Tetragonal LaTa2Si2C from first principles

This crystal was derived from LaW2Si2C (P4/mmm; itself a constructed crystal) by replacing W by Ta.

How was it computed?
Structure relaxed by r2SCAN in the program VASP. Also run on that structure: the hybrid HSE06 (VASP) and RPA@r2SCAN (VASP). Relaxed separately: PBEsol (VASP).

Computing times, on virtual CPUs of a shared Intel Xeon server
Method | k-points | One run
r2SCAN (VASP) | 9×9×7 | not given
r2SCAN (GPAW) | 9×9×7 | 8 min on 2 CPUs
PBEsol (VASP) | 9×9×7 | not given
r2SCAN+rVV10 (VASP) | 9×9×7 | not given
HSE06 (VASP) | 8×8×6 | not given
RPA@r2SCAN (VASP) | n/a | not given
One run is the wall time to compute the 6-atom cell from scratch, at fixed geometry with those k-points, plus any analysis of its bands, orbitals and charges, which differs between methods. HSE06 (VASP) takes its exact exchange from every second k-point along each axis. The RPA's time for a cell covers about twenty starts of its program, on the primitive cell and several k-meshes, which count as one run.

The formation energy's elemental references include diamond-cubic C. The RPA's numerical error is about 5 meV per atom in a crystal with a clear gap and 15 in one without, or at times three times that, so it doesn't resolve smaller differences. HSE06 tends to make a metal's bands too wide and its moments too large, so a GGA is often nearer to measurement. The density of states is a broadened average over interpolated bands, and can be 20% or more from the value at the Fermi level itself.

Where are the atoms?
data_LaTa2Si2C
_symmetry_space_group_name_H-M 'P4/mmm'
_symmetry_Int_Tables_number 123
_cell_length_a 4.299
_cell_length_b 4.299
_cell_length_c 5.711
_cell_angle_alpha 90
_cell_angle_beta 90
_cell_angle_gamma 90
loop_
_atom_site_label
_atom_site_fract_x
_atom_site_fract_y
_atom_site_fract_z
C1 0 0 0.5
Si1 0.5 0.5 0.2122
La1 0 0 0
Ta1 0 0.5 0.5

What is known of its stability?
At 0 K, the machine-learned potential MACE-MPA-0 finds no imaginary vibration in a supercell of 48 atoms.

What does the calculation predict?
Property | r2SCAN | HSE06 | PBEsol | RPA@r2SCAN
Formation energy (eV/atom) | −0.679 | n/a | −0.650 | −0.598
Volume per atom (Å³) | 17.59 | n/a | 17.21 | n/a
Density of states at E_F (states/eV per atom) | 0.52 | 0.39 | 0.54 | n/a

It has no band gap in r2SCAN, and the states at the Fermi level are mainly Ta d. It has none in HSE06 either.